Relaxed structures from a DFT study of N at the coincidence interface of Mo(001) with TiN(001)

They can include metastable forms and reference structures, such as a clean host or a free molecule. Learned potentials proposed many of the starting structures, and made any amorphous part.

A slab (Mo74N37Ti36), relaxed in r2SCAN with the first 26 atoms held:
147
Lattice="6.3013 6.3013 0 -6.3013 6.3013 0 0 0 35.49" pbc="T T F"
Ti 0.128 2.231 12.841
N -2.032 6.373 12.768
Ti 2.118 4.221 12.874
Ti 0.077 6.375 12.884
Ti -2.03 8.482 12.884
Ti 2.101 8.51 12.869
Ti 0.106 10.506 12.869
Ti -2.035 4.213 12.968
N -4.114 4.291 12.956
N 0.045 4.298 12.969
N 4.235 4.281 12.975
N 2.178 6.338 12.975
Ti -4.191 6.37 12.968
Ti 4.269 6.372 12.971
N 0.043 8.448 12.971
N -4.107 8.45 12.969
N 0.029 0.049 13.082
N -2.054 2.132 13.082
Mo -3.588 4.816 15.112
Mo -0.289 4.812 15.117
Mo 2.977 5.08 15.126
Mo -3.592 8.115 15.117
Mo -0.277 8.128 15.126
Mo -0.518 1.585 15.201
Mo 3.044 7.966 15.172
Mo -0.438 11.449 15.172
N 2.088 10.496 4.309
Ti -4.157 4.249 5.95
N 0.052 2.155 6.541
N -2.007 4.257 6.546
N 2.158 4.262 6.513
N -4.148 6.398 6.547
N 0.056 6.36 6.511
N 4.255 6.359 6.526
N -2.045 8.461 6.51
Ti -2.055 6.35 6.637
N 2.164 8.415 6.576
N 0.009 10.569 6.577
Ti -2.058 2.167 6.666
Ti 2.158 2.173 6.667
Ti 0.069 4.262 6.667
Ti 4.244 4.26 6.672
Ti -6.239 6.348 6.667
Ti 2.157 6.347 6.672
Ti 0.06 8.464 6.651
Ti -2.1 4.259 8.65
N -2.045 6.36 8.634
N 0.054 0.061 8.675
N -2.043 2.158 8.675
Ti 0.064 2.168 8.709
Ti 2.145 4.248 8.698
N 0.038 4.261 8.665
Ti -4.146 6.306 8.651
Ti 0.06 6.357 8.671
N 2.155 6.37 8.669
Ti 4.254 6.358 8.689
N -4.145 8.443 8.665
Ti -2.048 8.465 8.67
N 0.055 8.459 8.652
Ti 2.151 8.522 8.687
N -2.034 10.561 8.669
Ti 0.118 10.556 8.686
N -4.142 4.263 8.754
Ti 0.042 0.054 10.807
Ti -2.05 2.145 10.809
N 0.055 2.16 10.808
N -2.048 4.248 10.832
Ti 0.041 4.279 10.775
N 2.156 4.26 10.811
Ti 4.252 4.294 10.803
Ti -2.061 6.345 10.791
N -4.157 6.357 10.832
N 0.063 6.364 10.809
Ti 2.19 6.356 10.803
Ti -4.125 8.446 10.775
N -2.041 8.469 10.809
Ti 0.049 8.454 10.753
N 2.158 8.462 10.809
N 0.057 10.563 10.808
Ti -4.12 4.284 10.871
N 4.264 6.367 10.85
Mo 1.242 3.347 16.616
Mo -1.915 6.49 16.565
Mo 1.222 6.498 16.614
Mo -1.907 9.627 16.611
Mo 1.23 9.635 16.626
Mo -1.909 3.364 16.653
Mo -5.041 6.496 16.652
Mo 4.382 6.486 16.806
Mo -3.481 4.924 18.235
Mo -0.339 4.931 18.23
Mo 2.801 4.907 18.232
Mo -3.475 8.067 18.232
Mo -0.344 8.06 18.229
Mo 2.795 8.078 18.246
Mo -0.328 11.201 18.25
Mo -0.325 1.779 18.259
Mo 1.239 3.343 19.794
Mo -1.912 3.352 19.805
Mo -5.055 6.492 19.801
Mo -1.913 6.494 19.77
Mo 1.23 6.49 19.798
Mo -1.916 9.636 19.789
Mo 1.237 9.643 19.807
Mo 4.389 6.492 19.854
Mo -0.337 1.769 21.393
Mo -3.487 4.918 21.382
Mo -0.338 4.92 21.381
Mo 2.811 4.916 21.384
Mo -3.487 8.068 21.384
Mo -0.342 8.067 21.376
Mo 2.813 8.069 21.384
Mo -0.336 11.217 21.39
Mo 1.237 3.345 22.943
Mo -5.065 6.491 22.945
Mo -1.914 3.341 22.96
Mo -1.912 6.492 22.951
Mo 1.239 6.496 22.978
Mo 4.388 6.492 22.976
Mo -1.913 9.644 22.955
Mo 1.237 9.641 22.98
Mo -0.358 1.768 24.529
Mo -3.485 4.903 24.528
Mo -0.342 4.935 24.527
Mo 2.813 4.931 24.525
Mo -3.465 8.067 24.528
Mo -0.329 8.067 24.511
Mo 2.801 8.069 24.512
Mo -0.34 11.203 24.528
Mo -1.935 3.333 26.143
Mo 1.238 3.353 26.066
Mo -5.064 6.481 26.066
Mo -1.893 6.502 26.14
Mo 4.365 6.503 26.144
Mo -1.891 9.633 26.138
Mo 1.236 6.511 26.177
Mo 1.238 9.626 26.179
Mo -0.467 8.068 27.526
Mo 2.93 8.068 27.525
Mo -0.248 1.771 27.649
Mo -0.271 4.828 27.593
Mo 2.742 4.815 27.595
Mo -3.556 5.012 27.595
Mo -3.574 8.067 27.648
Mo -0.269 11.316 27.596
Mo 1.235 3.359 28.992
Mo -5.063 6.479 28.991

A slab (Mo74N37Ti36), relaxed in r2SCAN with the first 26 atoms held:
147
Lattice="6.3013 6.3013 0 -6.3013 6.3013 0 0 0 35.49" pbc="T T F"
Ti 0.128 2.231 12.841
N -2.032 6.373 12.768
Ti 2.118 4.221 12.874
Ti 0.077 6.375 12.884
Ti -2.03 8.482 12.884
Ti 2.101 8.51 12.869
Ti 0.106 10.506 12.869
Ti -2.035 4.213 12.968
N -4.114 4.291 12.956
N 0.045 4.298 12.969
N 4.235 4.281 12.975
N 2.178 6.338 12.975
Ti -4.191 6.37 12.968
Ti 4.269 6.372 12.971
N 0.043 8.448 12.971
N -4.107 8.45 12.969
N 0.029 0.049 13.082
N -2.054 2.132 13.082
Mo -3.588 4.816 15.112
Mo -0.289 4.812 15.117
Mo 2.977 5.08 15.126
Mo -3.592 8.115 15.117
Mo -0.277 8.128 15.126
Mo -0.518 1.585 15.201
Mo 3.044 7.966 15.172
Mo -0.438 11.449 15.172
N 0.052 2.156 6.526
N -2.043 4.259 6.495
N 2.16 4.264 6.509
N -4.146 6.362 6.495
N 0.057 6.362 6.499
N 4.257 6.362 6.512
N -2.044 8.463 6.498
N 2.162 8.458 6.517
N 0.053 10.567 6.517
Ti 0.056 0.06 6.684
Ti -2.044 2.161 6.684
Ti 2.158 2.158 6.675
Ti -4.143 4.262 6.677
Ti 0.055 4.262 6.675
Ti 4.256 4.261 6.679
Ti -2.044 6.361 6.652
Ti 2.158 6.36 6.679
Ti 0.056 8.46 6.673
N -2.045 6.361 8.646
N 0.056 0.06 8.691
N -2.043 2.16 8.691
Ti 0.06 2.164 8.717
N 2.158 2.157 8.674
N -4.142 4.264 8.68
Ti -2.045 4.257 8.668
N 0.053 4.263 8.674
Ti 2.15 4.254 8.69
N 4.259 4.261 8.678
Ti -4.149 6.361 8.668
Ti 0.061 6.362 8.677
N 2.157 6.363 8.679
Ti 4.259 6.363 8.692
Ti -2.043 8.465 8.676
N 0.055 8.46 8.669
Ti 2.152 8.468 8.702
Ti 0.062 10.557 8.701
Ti 0.039 0.058 10.831
Ti -2.046 2.144 10.833
N 0.057 2.162 10.809
N -2.043 4.249 10.832
Ti -4.121 4.285 10.791
Ti 0.038 4.279 10.782
N 2.155 4.259 10.807
Ti 4.254 4.294 10.809
Ti -2.057 6.348 10.799
N -4.156 6.362 10.831
N 0.064 6.363 10.81
Ti 2.19 6.358 10.807
Ti -4.126 8.443 10.781
N -2.042 8.471 10.81
Ti 0.047 8.452 10.77
N 2.158 8.463 10.813
N 0.058 10.563 10.813
N 4.263 6.367 10.853
Mo 1.243 3.35 16.614
Mo -1.914 6.492 16.565
Mo 1.224 6.502 16.612
Mo -1.907 9.63 16.611
Mo 1.231 9.641 16.626
Mo -1.909 3.368 16.653
Mo -5.04 6.5 16.652
Mo 4.384 6.489 16.808
Mo -3.481 4.929 18.234
Mo -0.338 4.935 18.228
Mo 2.802 4.911 18.232
Mo -3.475 8.073 18.231
Mo -0.344 8.066 18.226
Mo 2.796 8.083 18.245
Mo -0.325 1.783 18.258
Mo -0.327 11.206 18.25
Mo 1.239 3.347 19.795
Mo -1.914 3.36 19.805
Mo -5.055 6.497 19.804
Mo -1.914 6.502 19.769
Mo 1.23 6.497 19.795
Mo -1.914 9.644 19.79
Mo 1.237 9.65 19.805
Mo 4.391 6.5 19.855
Mo -0.337 1.776 21.394
Mo -3.488 4.927 21.385
Mo -0.339 4.927 21.377
Mo 2.812 4.924 21.381
Mo -3.487 8.074 21.385
Mo -0.342 8.075 21.371
Mo 2.812 8.077 21.379
Mo -0.335 11.226 21.393
Mo 1.238 3.356 22.944
Mo -1.913 3.345 22.959
Mo -5.066 6.503 22.959
Mo -1.916 6.495 22.951
Mo 1.239 6.505 22.968
Mo 4.391 6.495 22.978
Mo -1.915 9.648 22.954
Mo 1.237 9.652 22.976
Mo -0.352 1.767 24.53
Mo -3.483 4.913 24.541
Mo -0.349 4.941 24.518
Mo 2.818 4.938 24.518
Mo -3.472 8.068 24.529
Mo -0.335 8.069 24.5
Mo 2.807 8.071 24.501
Mo -0.344 11.212 24.54
Mo -1.943 3.346 26.13
Mo 1.238 3.357 26.058
Mo -5.065 6.482 26.111
Mo -1.903 6.515 26.145
Mo -1.885 9.646 26.128
Mo 1.237 9.616 26.143
Mo 1.235 6.52 26.157
Mo 4.374 6.513 26.153
Mo -0.454 8.065 27.514
Mo 2.919 8.059 27.513
Mo -0.303 1.85 27.646
Mo 2.764 4.842 27.58
Mo -0.307 4.854 27.578
Mo -3.521 8.146 27.643
Mo -3.598 4.967 27.656
Mo -0.217 11.261 27.657
Mo 1.22 3.489 29.006
N 1.24 11.269 29.022
Mo -5.059 6.896 29.129
